Relaxed surfaces of NdIrGe (Pnma)

Miller indices refer to the conventional cell with roughly a = 7.0 Å, b = 4.4 Å, c = 7.7 Å. A slab's termination, or an adsorbate's site, needn't be the most stable one. Unless it was free, the lattice is the bulk crystal's, which may come from another functional.

A (101) slab (8 Ge, 8 Ir and 8 Nd atoms), relaxed in r2SCAN:
24
Lattice="4.4487 0 0 0 10.3695 0 0 0 24.0788" pbc="T T F"
Nd 3.337 4.532 7.837
Nd 1.112 9.437 7.801
Ge 1.112 2.222 7.928
Ir 3.337 7.562 8.64
Ge 1.112 6.435 8.903
Ir 3.337 1.73 9.01
Ir 1.112 3.967 9.767
Ge 3.337 9.645 9.931
Ir 1.112 8.424 10.639
Nd 1.112 1.116 11.041
Ge 3.337 3.247 10.981
Nd 3.337 6.38 11.198
Nd 1.112 4.326 12.88
Nd 3.337 9.591 13.038
Ge 1.112 7.46 13.098
Ir 3.337 2.283 13.44
Ge 1.112 1.062 14.148
Ir 3.337 6.74 14.312
Ir 1.112 8.977 15.069
Ge 3.337 4.271 15.176
Ir 1.112 3.145 15.439
Nd 1.112 6.175 16.242
Ge 3.337 8.485 16.151
Nd 3.337 1.269 16.277

A (201) slab (16 Ge, 16 Ir and 16 Nd atoms), relaxed in r2SCAN:
48
Lattice="4.4487 0 0 0 16.5547 0 0 0 28.4993" pbc="T T F"
Ge 1.112 14.817 7.861
Nd 3.337 0.529 8.409
Ge 3.337 11.575 8.556
Nd 3.337 8.514 8.666
Ir 3.337 14.104 8.799
Ir 1.112 10.202 9.254
Nd 1.112 5.155 9.843
Ge 1.112 1.973 10.034
Ir 3.337 3.121 10.115
Ir 1.112 15.966 10.148
Nd 1.112 12.809 10.314
Ge 1.112 8.248 10.906
Ge 3.337 14.881 11.095
Ir 3.337 7.326 11.715
Nd 3.337 10.395 11.657
Ge 3.337 4.728 11.968
Nd 3.337 1.235 12.198
Ir 1.112 3.346 12.306
Ir 3.337 13.2 13.089
Nd 1.112 15.299 13.175
Ir 1.112 9.217 13.329
Ge 1.112 11.873 13.283
Nd 1.112 6.127 13.547
Ge 3.337 8.15 14.154
Ge 1.112 1.698 14.345
Nd 3.337 3.722 14.952
Ir 3.337 0.631 15.17
Ge 3.337 14.53 15.216
Nd 3.337 11.104 15.325
Ir 1.112 13.204 15.41
Ir 3.337 6.502 16.193
Nd 1.112 8.613 16.301
Ge 1.112 5.12 16.531
Ir 1.112 2.523 16.784
Nd 1.112 16.008 16.842
Ge 1.112 11.522 17.404
Ge 3.337 1.6 17.593
Nd 3.337 13.594 18.185
Ir 1.112 6.728 18.384
Ir 3.337 10.437 18.351
Ge 3.337 7.875 18.465
Nd 3.337 4.693 18.657
Ir 3.337 16.201 19.245
Ir 1.112 12.299 19.701
Nd 1.112 1.334 19.833
Ge 1.112 14.828 19.944
Nd 1.112 9.32 20.09
Ge 3.337 11.586 20.638
